Relaxed structures from a DFT study of TiI4 adsorbed on Si(100)-(2×1), with one OH and one H on each dimer, and every OH on the same side of the row

They can include metastable forms and reference structures, such as a clean host or a free molecule. Learned potentials proposed many of the starting structures, and made any amorphous part.

A slab (H24I4O4Si56Ti), relaxed in r2SCAN+rVV10 with the first 32 atoms held:
89
Lattice="10.8715 0 0 0 10.8715 0 0 0 32" pbc="T T F"
H 0.806 0.806 5.006
H 6.239 0.804 5
H 1.912 1.912 5.006
H 7.35 1.914 5
H 3.524 3.524 5.006
H 8.957 3.522 5
H 4.63 4.63 5.006
H 10.068 4.632 5
H 0.804 6.239 5
H 6.242 6.242 5.006
H 7.348 7.348 5.006
H 1.914 7.35 5
H 3.522 8.957 5
H 8.959 8.959 5.006
H 4.632 10.068 5
H 10.066 10.066 5.006
Si 0 0 5.928
Si 5.436 0 5.928
Si 2.718 2.718 5.928
Si 8.154 2.718 5.928
Si 0 5.436 5.928
Si 5.436 5.436 5.928
Si 2.718 8.154 5.928
Si 8.154 8.154 5.928
Si 4.077 1.359 7.287
Si 9.513 1.359 7.287
Si 1.359 4.077 7.287
Si 6.795 4.077 7.287
Si 4.077 6.795 7.287
Si 9.513 6.795 7.287
Si 1.359 9.513 7.287
Si 6.795 9.513 7.287
Si 8.129 0.019 8.64
Si 5.447 2.69 8.642
Si 10.856 2.747 8.646
Si 8.188 5.421 8.646
Si 2.69 5.453 8.643
Si 0.016 8.12 8.645
Si 5.415 8.181 8.641
Si 2.742 10.863 8.648
Si 1.374 1.386 9.935
Si 4.049 4.054 9.923
Si 6.808 6.811 9.916
Si 9.498 9.496 9.916
Si 6.791 1.355 10.071
Si 9.541 4.097 10.087
Si 1.345 6.773 10.085
Si 4.079 9.518 10.076
Si 5.457 5.402 11.175
Si 0.023 10.846 11.187
Si 2.7 2.743 11.324
Si 8.15 8.156 11.281
Si 8.172 2.722 11.431
Si 2.709 8.141 11.442
Si 5.436 0.001 11.485
Si 0.021 5.428 11.551
Si 9.596 1.272 12.625
Si 4.152 6.685 12.621
Si 6.749 4.146 12.669
Si 1.294 9.572 12.688
Si 4.02 1.423 12.754
Si 9.454 6.88 12.775
Si 6.847 9.46 12.773
Si 1.419 4.007 12.905
Si 2.231 0.453 13.935
Si 5.018 3.198 13.936
Si 7.628 5.935 13.919
Si 5.89 7.603 13.885
Si 10.361 8.722 13.933
Si 8.659 10.431 13.93
Si 0.459 2.097 13.977
Si 3.334 4.936 13.985
H 2.571 0.001 15.316
H 5.521 2.855 15.293
H 7.886 5.545 15.337
H 10.749 8.47 15.348
O 5.147 7.781 15.378
O 8.258 0.075 15.451
O 10.608 2.179 15.476
O 3.209 5.59 15.583
H 3.791 6.378 15.681
H 8.858 0.749 15.801
H 5.642 8.114 16.133
H 0.295 2.472 16.209
I 10.868 5.586 16.211
I 2.976 2.681 17.111
Ti 2.197 5.147 17.49
I 3.659 7.111 18.416
I 1.071 4.667 19.781

A slab (H24I4O4Si56Ti), relaxed in r2SCAN+rVV10 with the first 32 atoms held:
89
Lattice="10.8715 0 0 0 10.8715 0 0 0 32" pbc="T T F"
H 0.806 0.806 5.006
H 6.239 0.804 5
H 1.912 1.912 5.006
H 7.35 1.914 5
H 3.524 3.524 5.006
H 8.957 3.522 5
H 4.63 4.63 5.006
H 10.068 4.632 5
H 0.804 6.239 5
H 6.242 6.242 5.006
H 7.348 7.348 5.006
H 1.914 7.35 5
H 3.522 8.957 5
H 8.959 8.959 5.006
H 4.632 10.068 5
H 10.066 10.066 5.006
Si 0 0 5.928
Si 5.436 0 5.928
Si 2.718 2.718 5.928
Si 8.154 2.718 5.928
Si 0 5.436 5.928
Si 5.436 5.436 5.928
Si 2.718 8.154 5.928
Si 8.154 8.154 5.928
Si 4.077 1.359 7.287
Si 9.513 1.359 7.287
Si 1.359 4.077 7.287
Si 6.795 4.077 7.287
Si 4.077 6.795 7.287
Si 9.513 6.795 7.287
Si 1.359 9.513 7.287
Si 6.795 9.513 7.287
Si 8.129 0.018 8.642
Si 5.447 2.689 8.641
Si 10.856 2.744 8.648
Si 8.189 5.419 8.644
Si 2.689 5.456 8.642
Si 0.016 8.121 8.642
Si 5.414 8.183 8.643
Si 2.741 10.866 8.649
Si 1.372 1.383 9.943
Si 4.047 4.053 9.918
Si 6.81 6.811 9.911
Si 9.502 9.497 9.916
Si 6.787 1.355 10.071
Si 9.537 4.091 10.086
Si 1.346 6.779 10.082
Si 4.079 9.525 10.079
Si 5.464 5.394 11.165
Si 0.028 10.836 11.198
Si 2.699 2.748 11.326
Si 8.151 8.156 11.276
Si 8.168 2.714 11.433
Si 2.707 8.151 11.444
Si 5.432 0.011 11.494
Si 0.019 5.43 11.537
Si 9.592 1.261 12.626
Si 4.161 6.689 12.594
Si 6.742 4.137 12.671
Si 1.297 9.569 12.716
Si 4.012 1.436 12.769
Si 9.454 6.875 12.763
Si 6.854 9.463 12.77
Si 1.41 4.015 12.897
Si 7.629 5.93 13.902
Si 5.901 7.602 13.865
Si 8.669 10.415 13.942
Si 2.219 0.472 13.954
Si 0.441 2.112 13.976
Si 5.005 3.219 13.956
Si 3.323 4.96 13.965
Si 10.367 8.691 13.95
H 2.567 0.046 15.34
H 5.496 2.879 15.317
H 7.866 5.546 15.324
O 5.166 7.768 15.363
H 10.746 8.38 15.358
O 8.259 0.065 15.458
O 10.563 2.208 15.46
O 3.168 5.756 15.513
H 3.715 6.578 15.529
H 8.85 0.75 15.803
H 5.57 8.285 16.066
H 0.262 2.484 16.195
I 10.512 5.506 16.692
I 2.751 2.973 16.965
Ti 2.106 5.581 17.325
I 2.493 8.207 17.447
I 2.218 5.308 19.894
